Relaxed structures: MgInGaO4

Biaxial strain was applied to MgInGaO4 in the (0001) plane. Positive strain is tensile. The atoms and the rest of the lattice relaxed, so that the only stress is the imposed one.

MgInGaO4 (R3m), -1% biaxial strain in the (0001) plane, relaxed in r2SCAN (VASP):
{"group": "R3m", "cell": {"a": 3.309, "c": 25.528}, "sites": [["Ga", "3a", 0, 0, 0.5725], ["In", "3a", 0, 0, 0.7866], ["Mg", "3a", 0, 0, 0.0008], ["O", "3a", 0, 0, 0.0786], ["O", "3a", 0, 0, 0.4965], ["O", "3a", 0, 0, 0.6495], ["O", "3a", 0, 0, 0.9086]]}

MgInGaO4 (R3m), -1% biaxial strain in the (0001) plane, relaxed in PBEsol (Quantum ESPRESSO):
{"group": "R3m", "cell": {"a": 3.308, "c": 25.521}, "sites": [["Ga", "3a", 0, 0, 0.4277], ["In", "3a", 0, 0, 0.2131], ["Mg", "3a", 0, 0, 0.999], ["O", "3a", 0, 0, 0.0916], ["O", "3a", 0, 0, 0.3506], ["O", "3a", 0, 0, 0.5038], ["O", "3a", 0, 0, 0.9209]]}

MgInGaO4 (R3m), -2% biaxial strain in the (0001) plane, relaxed in r2SCAN (VASP):
{"group": "R3m", "cell": {"a": 3.276, "c": 25.771}, "sites": [["Ga", "3a", 0, 0, 0.5724], ["In", "3a", 0, 0, 0.7869], ["Mg", "3a", 0, 0, 0.0014], ["O", "3a", 0, 0, 0.0784], ["O", "3a", 0, 0, 0.4968], ["O", "3a", 0, 0, 0.6491], ["O", "3a", 0, 0, 0.9082]]}

MgInGaO4 (R3m), -2% biaxial strain in the (0001) plane, relaxed in PBEsol (Quantum ESPRESSO):
{"group": "R3m", "cell": {"a": 3.275, "c": 25.767}, "sites": [["Ga", "3a", 0, 0, 0.5722], ["In", "3a", 0, 0, 0.787], ["Mg", "3a", 0, 0, 0.0016], ["O", "3a", 0, 0, 0.0788], ["O", "3a", 0, 0, 0.4965], ["O", "3a", 0, 0, 0.6489], ["O", "3a", 0, 0, 0.908]]}

MgInGaO4 (R3m), -3% biaxial strain in the (0001) plane, relaxed in r2SCAN (VASP):
{"group": "R3m", "cell": {"a": 3.242, "c": 26.017}, "sites": [["Ga", "3a", 0, 0, 0.4276], ["In", "3a", 0, 0, 0.2129], ["Mg", "3a", 0, 0, 0.9979], ["O", "3a", 0, 0, 0.0923], ["O", "3a", 0, 0, 0.3514], ["O", "3a", 0, 0, 0.503], ["O", "3a", 0, 0, 0.9218]]}

MgInGaO4 (R3m), -3% biaxial strain in the (0001) plane, other dimensions held, relaxed in r2SCAN (VASP):
{"group": "R3m", "cell": {"a": 3.242, "c": 25.288}, "sites": [["Ga", "3a", 0, 0, 0.4274], ["In", "3a", 0, 0, 0.2136], ["Mg", "3a", 0, 0, 0.9989], ["O", "3a", 0, 0, 0.0914], ["O", "3a", 0, 0, 0.3502], ["O", "3a", 0, 0, 0.5033], ["O", "3a", 0, 0, 0.922]]}

MgInGaO4 (R3m), -3% biaxial strain in the (0001) plane, other dimensions held, relaxed in PBEsol (Quantum ESPRESSO):
{"group": "R3m", "cell": {"a": 3.241, "c": 25.28}, "sites": [["Ga", "3a", 0, 0, 0.5724], ["In", "3a", 0, 0, 0.7866], ["Mg", "3a", 0, 0, 0.0013], ["O", "3a", 0, 0, 0.0784], ["O", "3a", 0, 0, 0.4964], ["O", "3a", 0, 0, 0.6497], ["O", "3a", 0, 0, 0.9083]]}
